Relaxed structures: I4/mcm Zr2Ni(110) on Fm-3m GdSb(100)

5 cells of Zr2Ni(110) on 6 of GdSb(100), with [1-13] along [011]; the film is strained by +0.5% and −3.0% in the plane and +1.6% along its normal. The learned potential PET-MAD placed the film on the substrate, for up to three pairs of terminations. DFT then relaxed up to 6 Å on each side of the interface, with the rest of the substrate held and the rest of the film rigid, and the same atoms of each slab alone.

The interface (24 Gd, 30 Ni, 24 Sb and 60 Zr atoms), relaxed in r2SCAN+rVV10:
138
Lattice="-8.8078 0 0 -4.4039 -13.2117 0 0 0 38.4" pbc="T T F"
Sb -8.81 -13.205 7.096
Sb -4.406 -13.205 7.096
Sb -8.81 -8.801 7.096
Sb -4.406 -8.801 7.096
Sb -8.81 -4.397 7.096
Sb -4.406 -4.397 7.096
Gd -11.014 -11.002 7.34
Gd -6.61 -11.002 7.34
Gd -6.61 -6.598 7.34
Gd -2.206 -6.598 7.34
Gd -6.61 -2.194 7.34
Gd -2.206 -2.194 7.34
Gd -8.806 -13.205 10.247
Gd -4.402 -13.205 10.247
Gd -8.806 -8.801 10.247
Gd -4.402 -8.801 10.247
Gd -8.806 -4.398 10.247
Gd -4.402 -4.398 10.247
Sb -11.01 -11.003 10.326
Sb -6.607 -11.003 10.326
Sb -6.606 -6.599 10.326
Sb -2.203 -6.599 10.326
Sb -6.607 -2.195 10.326
Sb -2.203 -2.195 10.326
Sb -4.397 -8.802 13.277
Sb -4.398 -4.403 13.298
Sb -13.206 -13.201 13.396
Gd -10.982 -11.008 13.398
Gd -6.621 -11.007 13.399
Sb -8.802 -8.806 13.437
Gd -10.961 -6.601 13.374
Gd -6.642 -6.603 13.372
Sb -8.802 -4.397 13.44
Gd -6.616 -2.197 13.401
Gd -2.18 -2.197 13.406
Sb -4.397 -0.002 13.408
Gd -4.397 -8.733 16.204
Gd -4.392 -4.497 16.248
Gd -4.399 -13.112 16.474
Sb -11.021 -10.942 16.541
Sb -6.574 -10.937 16.544
Sb -11.005 -6.622 16.519
Sb -6.59 -6.618 16.502
Sb -6.571 -2.249 16.537
Gd -4.381 -0.078 16.508
Sb -2.207 -2.258 16.551
Gd -8.797 -8.811 16.664
Gd -8.789 -4.389 16.655
Zr -11.627 -9.227 19.133
Zr -5.927 -9.214 19.14
Zr -5.934 -3.802 19.16
Zr -2.844 -3.848 19.166
Zr -7.256 -1.301 19.242
Zr -10.313 -11.779 19.259
Zr -7.256 -11.836 19.26
Zr -10.276 -6.504 19.306
Zr -7.263 -6.544 19.302
Zr -1.51 -1.249 19.251
Zr -4.375 -6.523 20.393
Zr -4.375 -11.877 20.493
Zr -8.784 -9.165 20.463
Zr -8.776 -3.903 20.474
Zr -4.388 -1.193 20.517
Ni -6.573 -10.491 21.43
Ni -4.38 -9.191 21.366
Ni -11.005 -7.858 21.439
Ni -4.374 -3.873 21.398
Ni -2.178 -2.576 21.438
Ni -10.989 -13.136 21.5
Ni -8.79 -11.799 21.48
Ni -8.777 -6.535 21.486
Ni -6.553 -5.208 21.454
Ni -8.777 -1.264 21.475
Zr -11.007 -10.483 22.209
Zr -6.544 -7.875 22.218
Zr -2.203 -5.196 22.227
Zr -6.565 -2.575 22.216
Zr -6.577 -13.141 22.251
Zr -8.058 -10.46 23.742
Zr -5.087 -10.525 23.733
Zr -9.513 -7.877 23.734
Zr -3.674 -7.83 23.729
Zr -8.048 -5.193 23.735
Zr -5.079 -5.24 23.734
Zr -9.499 -2.607 23.745
Zr -3.664 -2.541 23.738
Zr -9.495 -13.162 23.753
Zr -12.474 -13.114 23.754
Zr -6.579 -13.139 25.255
Zr -10.983 -10.497 25.255
Zr -6.579 -7.855 25.255
Zr -2.175 -5.212 25.255
Zr -6.579 -2.57 25.255
Ni -10.983 -13.141 26.064
Ni -8.783 -11.82 26.066
Ni -6.579 -10.499 26.064
Ni -4.379 -9.177 26.066
Ni -10.983 -7.857 26.064
Ni -8.783 -6.535 26.066
Ni -6.579 -5.214 26.064
Ni -4.379 -3.893 26.066
Ni -2.175 -2.572 26.064
Ni -8.783 -1.25 26.066
Zr -4.377 -11.82 26.885
Zr -8.781 -9.177 26.885
Zr -4.377 -6.535 26.885
Zr -8.781 -3.893 26.885
Zr -4.377 -1.25 26.885
Zr -10.273 -11.798 28.425
Zr -7.294 -11.843 28.424
Zr -11.698 -9.2 28.424
Zr -5.869 -9.155 28.425
Zr -7.294 -6.558 28.424
Zr -10.273 -6.513 28.425
Zr -5.869 -3.871 28.425
Zr -2.89 -3.916 28.424
Zr -7.294 -1.273 28.424
Zr -1.465 -1.228 28.425
Zr -4.381 -11.816 29.842
Zr -8.785 -9.174 29.842
Zr -4.381 -6.531 29.842
Zr -8.785 -3.889 29.842
Zr -4.381 -1.247 29.842
Ni -10.99 -13.14 30.714
Ni -8.78 -11.82 30.701
Ni -6.586 -10.498 30.714
Ni -4.377 -9.177 30.701
Ni -10.989 -7.856 30.714
Ni -8.78 -6.535 30.701
Ni -6.586 -5.213 30.714
Ni -4.377 -3.893 30.701
Ni -2.182 -2.571 30.714
Ni -8.78 -1.25 30.701
Zr -6.577 -13.143 31.372
Zr -10.981 -10.501 31.372
Zr -6.577 -7.859 31.372
Zr -2.173 -5.216 31.372
Zr -6.577 -2.574 31.372

The strained slab of I4/mcm Zr2Ni(110) alone (30 Ni and 60 Zr atoms), relaxed in r2SCAN+rVV10:
90
Lattice="-8.8078 0 0 -4.4039 -13.2117 0 0 0 25.6" pbc="T T F"
Zr -7.252 -11.899 6.766
Zr -10.292 -11.742 6.768
Zr -11.656 -9.256 6.766
Zr -5.889 -9.1 6.768
Zr -7.252 -6.614 6.766
Zr -10.292 -6.458 6.768
Zr -2.848 -3.971 6.766
Zr -5.888 -3.815 6.768
Zr -7.252 -1.329 6.766
Zr -1.485 -1.173 6.768
Zr -4.369 -11.819 7.974
Zr -8.773 -9.176 7.974
Zr -4.369 -6.534 7.974
Zr -8.773 -3.892 7.974
Zr -4.369 -1.249 7.974
Ni -10.975 -13.142 8.914
Ni -8.773 -11.821 8.926
Ni -6.572 -10.5 8.914
Ni -4.369 -9.178 8.926
Ni -10.975 -7.857 8.914
Ni -8.773 -6.536 8.926
Ni -6.572 -5.215 8.914
Ni -4.369 -3.894 8.926
Ni -2.168 -2.573 8.914
Ni -8.773 -1.252 8.926
Zr -6.57 -13.142 9.723
Zr -10.974 -10.499 9.723
Zr -6.57 -7.857 9.723
Zr -2.166 -5.215 9.723
Zr -6.57 -2.572 9.723
Zr -9.495 -13.168 11.215
Zr -12.454 -13.117 11.216
Zr -8.05 -10.475 11.216
Zr -5.091 -10.526 11.215
Zr -9.495 -7.884 11.215
Zr -3.646 -7.832 11.216
Zr -8.05 -5.19 11.216
Zr -5.091 -5.242 11.215
Zr -9.495 -2.599 11.215
Zr -3.646 -2.548 11.216
Zr -6.571 -13.143 12.737
Zr -10.975 -10.5 12.737
Zr -6.571 -7.858 12.737
Zr -2.167 -5.216 12.737
Zr -6.571 -2.573 12.737
Ni -10.974 -13.145 13.547
Ni -8.774 -11.823 13.549
Ni -6.57 -10.502 13.547
Ni -4.37 -9.181 13.549
Ni -10.974 -7.86 13.547
Ni -8.774 -6.539 13.549
Ni -6.57 -5.218 13.547
Ni -4.37 -3.896 13.549
Ni -2.166 -2.575 13.547
Ni -8.774 -1.254 13.549
Zr -4.368 -11.823 14.367
Zr -8.772 -9.181 14.367
Zr -4.368 -6.539 14.367
Zr -8.772 -3.896 14.367
Zr -4.368 -1.254 14.367
Zr -10.264 -11.801 15.907
Zr -7.285 -11.846 15.907
Zr -11.689 -9.204 15.907
Zr -5.861 -9.159 15.907
Zr -7.285 -6.561 15.907
Zr -10.264 -6.517 15.907
Zr -5.86 -3.874 15.907
Zr -2.881 -3.919 15.907
Zr -7.285 -1.277 15.907
Zr -1.457 -1.232 15.907
Zr -4.372 -11.82 17.325
Zr -8.776 -9.177 17.325
Zr -4.372 -6.535 17.325
Zr -8.776 -3.893 17.325
Zr -4.372 -1.25 17.325
Ni -10.981 -13.144 18.197
Ni -8.772 -11.823 18.184
Ni -6.577 -10.502 18.197
Ni -4.368 -9.181 18.184
Ni -10.981 -7.859 18.197
Ni -8.772 -6.539 18.184
Ni -6.577 -5.217 18.197
Ni -4.368 -3.896 18.184
Ni -2.173 -2.575 18.197
Ni -8.772 -1.254 18.184
Zr -6.568 -13.147 18.854
Zr -10.972 -10.505 18.854
Zr -6.568 -7.862 18.854
Zr -2.164 -5.22 18.854
Zr -6.568 -2.578 18.854

The interface (24 Gd, 30 Ni, 24 Sb and 60 Zr atoms), relaxed in r2SCAN+rVV10:
138
Lattice="-8.8078 0 0 -4.4039 -13.2117 0 0 0 38.4" pbc="T T F"
Sb -8.81 -13.205 7.277
Sb -4.406 -13.205 7.277
Sb -8.81 -8.801 7.277
Sb -4.406 -8.801 7.277
Sb -8.81 -4.397 7.277
Sb -4.406 -4.397 7.277
Gd -11.014 -11.002 7.521
Gd -6.61 -11.002 7.521
Gd -6.61 -6.598 7.521
Gd -2.206 -6.598 7.521
Gd -6.61 -2.194 7.521
Gd -2.206 -2.194 7.521
Gd -8.806 -13.205 10.428
Gd -4.402 -13.205 10.428
Gd -8.806 -8.801 10.428
Gd -4.402 -8.801 10.428
Gd -8.806 -4.398 10.428
Gd -4.402 -4.398 10.428
Sb -11.01 -11.003 10.506
Sb -6.607 -11.003 10.506
Sb -6.606 -6.599 10.506
Sb -2.203 -6.599 10.506
Sb -6.607 -2.195 10.506
Sb -2.203 -2.195 10.506
Gd -6.604 -11 13.456
Gd -2.208 -2.198 13.502
Sb -13.192 -13.204 13.572
Sb -8.828 -13.205 13.584
Gd -11.012 -11.001 13.638
Sb -8.827 -8.801 13.581
Sb -4.386 -8.799 13.598
Gd -6.605 -6.601 13.553
Gd -2.207 -6.586 13.622
Sb -8.804 -4.399 13.592
Sb -4.41 -4.4 13.617
Gd -6.601 -2.206 13.625
Sb -6.618 -11.01 16.391
Sb -2.193 -2.176 16.484
Sb -6.59 -6.648 16.612
Gd -8.708 -13.208 16.712
Gd -4.5 -13.196 16.681
Gd -4.472 -8.852 16.742
Gd -8.734 -8.796 16.701
Gd -8.823 -4.399 16.743
Sb -2.215 -6.573 16.828
Gd -4.396 -4.375 16.808
Sb -6.616 -2.191 16.858
Sb -10.995 -11.012 16.979
Zr -6.603 -0.243 19.14
Zr -6.622 -10.886 19.166
Zr -11.033 -8.339 19.178
Zr -6.635 -5.557 19.233
Zr -2.199 -2.929 19.193
Ni -2.243 -5.575 19.326
Ni -6.608 -8.225 19.424
Ni -6.583 -2.966 19.375
Ni -4.415 -6.928 19.543
Ni -2.227 -0.303 19.521
Ni -4.428 -12.21 19.596
Ni -11.045 -10.88 19.581
Ni -8.809 -9.558 19.602
Ni -8.83 -4.266 19.616
Ni -4.419 -1.605 19.554
Zr -8.857 -6.919 20.489
Zr -4.402 -4.274 20.544
Zr -8.78 -1.613 20.516
Zr -8.821 -12.224 20.586
Zr -4.444 -9.525 20.588
Zr -11.75 -12.206 22.018
Zr -5.893 -12.199 21.993
Zr -10.3 -9.546 22.037
Zr -7.352 -9.54 21.975
Zr -5.899 -6.901 21.991
Zr -2.941 -6.91 21.953
Zr -7.343 -4.267 22.022
Zr -1.492 -4.275 21.996
Zr -5.897 -1.631 21.966
Zr -2.94 -1.638 22.001
Zr -8.822 -12.204 23.548
Zr -4.426 -9.541 23.544
Zr -8.829 -6.91 23.523
Zr -4.415 -4.274 23.528
Zr -8.817 -1.628 23.531
Ni -4.419 -12.197 24.33
Ni -11.026 -10.875 24.332
Ni -8.822 -9.555 24.33
Ni -6.623 -8.233 24.332
Ni -4.419 -6.912 24.33
Ni -2.219 -5.591 24.332
Ni -8.822 -4.27 24.33
Ni -6.623 -2.948 24.332
Ni -4.419 -1.628 24.33
Ni -2.219 -0.306 24.332
Zr -6.619 -10.875 25.142
Zr -11.023 -8.233 25.142
Zr -6.619 -5.591 25.142
Zr -2.216 -2.948 25.142
Zr -6.619 -0.306 25.142
Zr -9.541 -10.892 26.662
Zr -3.704 -10.857 26.663
Zr -8.107 -8.215 26.663
Zr -5.137 -8.249 26.662
Zr -9.541 -5.607 26.662
Zr -3.704 -5.573 26.663
Zr -5.137 -2.965 26.662
Zr -8.107 -2.931 26.663
Zr -3.704 -0.288 26.663
Zr -0.733 -0.322 26.662
Zr -6.622 -10.874 28.19
Zr -11.026 -8.232 28.19
Zr -6.622 -5.59 28.19
Zr -2.218 -2.947 28.19
Zr -6.622 -0.305 28.19
Ni -4.421 -12.193 28.971
Ni -11.025 -10.872 28.973
Ni -8.825 -9.551 28.971
Ni -6.622 -8.229 28.973
Ni -4.421 -6.909 28.971
Ni -2.218 -5.587 28.973
Ni -8.825 -4.266 28.971
Ni -6.622 -2.945 28.973
Ni -4.421 -1.624 28.971
Ni -2.218 -0.302 28.973
Zr -8.825 -12.193 29.95
Zr -4.421 -9.551 29.95
Zr -8.825 -6.909 29.95
Zr -4.421 -4.266 29.95
Zr -8.825 -1.624 29.95
Zr -11.711 -12.277 31.113
Zr -5.935 -12.102 31.136
Zr -7.307 -9.635 31.113
Zr -10.339 -9.46 31.136
Zr -2.903 -6.993 31.113
Zr -5.935 -6.817 31.136
Zr -7.307 -4.35 31.113
Zr -1.531 -4.175 31.136
Zr -2.903 -1.708 31.113
Zr -5.935 -1.532 31.136

The strained slab of I4/mcm Zr2Ni(110) alone (30 Ni and 60 Zr atoms), relaxed in r2SCAN+rVV10:
90
Lattice="-8.8078 0 0 -4.4039 -13.2117 0 0 0 25.6" pbc="T T F"
Zr -6.627 -10.87 6.795
Zr -11.031 -8.228 6.795
Zr -6.627 -5.586 6.795
Zr -2.223 -2.943 6.795
Zr -6.627 -0.301 6.795
Ni -4.425 -12.191 7.379
Ni -11.03 -10.87 7.363
Ni -8.829 -9.549 7.379
Ni -6.627 -8.228 7.363
Ni -4.425 -6.907 7.379
Ni -2.223 -5.586 7.363
Ni -8.829 -4.264 7.379
Ni -6.627 -2.943 7.363
Ni -4.425 -1.622 7.379
Ni -2.223 -0.301 7.363
Zr -8.828 -12.192 8.301
Zr -4.425 -9.549 8.301
Zr -8.828 -6.907 8.301
Zr -4.425 -4.265 8.301
Zr -8.828 -1.622 8.301
Zr -11.745 -12.212 9.705
Zr -5.912 -12.172 9.705
Zr -7.341 -9.57 9.705
Zr -10.316 -9.53 9.705
Zr -5.912 -6.888 9.705
Zr -2.937 -6.928 9.705
Zr -7.341 -4.285 9.705
Zr -1.508 -4.245 9.705
Zr -5.912 -1.603 9.705
Zr -2.937 -1.643 9.705
Zr -8.828 -12.192 11.252
Zr -4.425 -9.549 11.252
Zr -8.828 -6.907 11.252
Zr -4.425 -4.265 11.252
Zr -8.828 -1.622 11.252
Ni -4.424 -12.193 12.049
Ni -8.828 -9.551 12.049
Ni -4.424 -6.908 12.049
Ni -8.828 -4.266 12.049
Ni -4.424 -1.624 12.049
Ni -11.031 -10.871 12.051
Ni -6.628 -8.229 12.051
Ni -2.224 -5.587 12.051
Ni -6.628 -2.944 12.051
Ni -2.224 -0.302 12.051
Zr -6.625 -10.872 12.86
Zr -11.028 -8.229 12.86
Zr -6.625 -5.587 12.86
Zr -2.221 -2.945 12.86
Zr -6.625 -0.302 12.86
Zr -9.546 -10.888 14.381
Zr -3.709 -10.854 14.382
Zr -8.113 -8.211 14.382
Zr -5.142 -8.245 14.381
Zr -9.546 -5.603 14.381
Zr -3.709 -5.569 14.382
Zr -5.142 -2.961 14.381
Zr -8.113 -2.927 14.382
Zr -3.709 -0.284 14.382
Zr -0.738 -0.319 14.381
Zr -6.627 -10.871 15.909
Zr -11.031 -8.228 15.909
Zr -6.627 -5.586 15.909
Zr -2.224 -2.944 15.909
Zr -6.627 -0.301 15.909
Ni -4.426 -12.19 16.689
Ni -11.031 -10.868 16.692
Ni -8.83 -9.547 16.689
Ni -6.627 -8.226 16.692
Ni -4.426 -6.905 16.689
Ni -2.223 -5.583 16.692
Ni -8.83 -4.263 16.689
Ni -6.627 -2.941 16.692
Ni -4.426 -1.62 16.689
Ni -2.223 -0.299 16.692
Zr -8.83 -12.189 17.669
Zr -4.426 -9.547 17.669
Zr -8.83 -6.905 17.669
Zr -4.426 -4.262 17.669
Zr -8.83 -1.62 17.669
Zr -11.716 -12.273 18.832
Zr -7.312 -9.631 18.832
Zr -2.908 -6.989 18.832
Zr -7.312 -4.346 18.832
Zr -2.908 -1.704 18.832
Zr -5.94 -12.098 18.855
Zr -10.344 -9.456 18.855
Zr -5.94 -6.813 18.855
Zr -1.536 -4.171 18.855
Zr -5.94 -1.529 18.855
